Relaxed surfaces of Ni2AlSi (P21)

Miller indices refer to the conventional cell with roughly a = 4.5 Å, b = 4.5 Å, c = 4.5 Å, beta = 90.2°. A slab's termination, or an adsorbate's site, needn't be the most stable one. Unless it was free, the lattice is the bulk crystal's, which may come from another functional.

A (100) slab (6 Al, 12 Ni and 6 Si atoms), relaxed in r2SCAN:
24
Lattice="4.4758 0 0 0 4.5362 0 0 0 26.1419" pbc="T T F"
Al 1.737 3.004 6.96
Ni 3.994 3.933 7.26
Si 4.01 1.64 7.598
Ni 1.74 0.696 7.893
Ni 2.784 2.876 9.221
Si 0.542 3.802 9.288
Al 2.779 0.639 10.048
Ni 0.535 1.622 10.12
Al 1.991 2.922 11.503
Ni 4.22 3.894 11.526
Si 4.224 1.55 12.34
Ni 1.94 0.64 12.44
Ni 2.977 2.908 13.702
Si 0.693 3.818 13.802
Al 2.926 0.654 14.639
Ni 0.698 1.626 14.616
Ni 4.383 3.89 16.022
Al 2.138 2.907 16.094
Ni 2.133 0.608 16.921
Si 4.375 1.534 16.853
Ni 3.177 2.964 18.249
Si 0.907 3.908 18.544
Ni 0.924 1.665 18.882
Al 3.18 0.736 19.182

A (102) slab (12 Al, 24 Ni and 12 Si atoms), relaxed in r2SCAN:
48
Lattice="4.5362 0 0 0 9.9502 0 0 0 24.6906" pbc="T T F"
Al 1.658 0.112 7.068
Al 3.893 1.733 7.11
Si 0.68 7.372 7.058
Ni 1.636 2.54 7.243
Ni 0.645 5.065 7.283
Si 2.985 4.306 7.423
Ni 2.915 6.607 7.371
Ni 3.943 9.204 7.601
Si 0.647 3.403 9.012
Ni 1.616 8.521 9.034
Ni 0.648 1.058 9.218
Al 1.588 6.03 9.23
Ni 2.924 2.637 9.427
Al 3.854 7.614 9.35
Si 2.987 0.33 9.499
Ni 3.851 5.162 9.624
Si 0.685 9.355 11.01
Ni 1.565 4.486 11.074
Al 1.559 2.015 11.264
Ni 0.632 6.977 11.269
Al 3.827 3.596 11.416
Ni 2.897 8.596 11.386
Ni 3.838 1.141 11.602
Si 2.96 6.233 11.599
Ni 1.57 0.467 13.088
Si 0.692 5.325 13.092
Ni 0.629 2.962 13.305
Al 1.559 7.962 13.275
Ni 2.9 4.581 13.421
Al 3.827 9.543 13.427
Ni 3.834 7.073 13.616
Si 2.953 2.203 13.681
Ni 1.583 6.396 15.067
Si 0.719 1.278 15.192
Al 1.586 3.944 15.34
Ni 0.655 8.921 15.264
Ni 2.916 0.55 15.472
Al 3.856 5.528 15.46
Ni 3.884 3.037 15.657
Si 2.915 8.156 15.679
Ni 1.675 2.355 17.089
Ni 0.647 4.951 17.32
Si 0.717 7.253 17.267
Ni 2.913 6.493 17.408
Ni 3.904 9.018 17.448
Al 3.926 1.496 17.623
Si 2.948 4.186 17.633
Al 1.625 9.825 17.58

A (001) slab (6 Al, 12 Ni and 6 Si atoms), relaxed in r2SCAN with the first 8 atoms held:
24
Lattice="4.5169 0 0 0 4.5362 0 0 0 26.1215" pbc="T T F"
Ni 0.996 0.645 11.49
Si 1.811 2.969 11.463
Ni 4.104 2.913 12.342
Si 3.289 0.701 12.369
Ni 1.971 3.867 13.648
Al 1.042 1.591 13.732
Al 4.204 3.859 14.574
Ni 3.276 1.599 14.658
Si 1.659 2.863 7.048
Ni 0.844 0.564 7.17
Si 3.116 0.664 7.727
Ni 3.959 2.897 7.798
Ni 1.874 3.851 9.239
Al 0.906 1.588 9.252
Al 4.089 3.854 10.038
Ni 3.138 1.582 10.21
Ni 1.104 0.66 15.996
Si 1.967 2.961 15.971
Si 3.425 0.725 16.844
Ni 4.302 2.941 16.793
Ni 2.107 3.868 18.072
Al 1.164 1.602 18.433
Ni 3.417 1.646 18.908
Al 4.298 3.916 19.117

A (210) slab (12 Al, 24 Ni and 12 Si atoms), relaxed in r2SCAN with the first 16 atoms held:
48
Lattice="4.4758 0 0 0.1472 10.1335 0 0 0 24.7564" pbc="T T F"
Ni 0.697 1.095 11.032
Si 4.367 6.108 11.051
Ni 4.367 3.765 11.306
Si 0.845 8.784 11.337
Al 2.931 0.259 11.477
Ni 2.08 5.344 11.53
Al 2.134 2.906 11.704
Ni 3.132 7.941 11.658
Si 4.367 2.047 13.072
Ni 0.845 7.167 13.053
Ni 4.514 9.837 13.327
Si 0.845 4.723 13.358
Al 3.078 6.332 13.498
Ni 2.08 1.283 13.551
Ni 3.132 3.88 13.679
Al 2.281 8.978 13.725
Si 4.259 3.981 7.118
Al 3.005 8.297 7.236
Si 0.776 6.797 7.309
Ni 0.791 9.104 7.315
Al 2.096 0.83 7.37
Ni 4.318 1.749 7.431
Ni 1.987 3.272 7.536
Ni 3.047 5.848 7.605
Si 4.186 0.012 9.004
Ni 0.741 5.165 9.059
Si 0.726 2.709 9.331
Ni 4.368 7.811 9.347
Al 2.956 4.304 9.451
Ni 2.094 9.38 9.537
Ni 2.966 1.836 9.648
Al 2.163 6.977 9.624
Ni 0.833 3.126 15.03
Si 4.533 8.072 15.143
Ni 4.516 5.758 15.273
Si 0.861 0.664 15.395
Al 3.059 2.286 15.53
Ni 2.245 7.351 15.562
Ni 3.321 9.941 15.695
Al 2.256 4.918 15.788
Ni 1.052 9.166 17.019
Ni 0.041 1.722 17.244
Si 4.511 4.006 17.293
Ni 2.239 3.284 17.528
Si 1.011 6.73 17.504
Ni 3.3 5.92 17.572
Al 3.292 8.326 17.619
Al 2.278 0.877 17.824
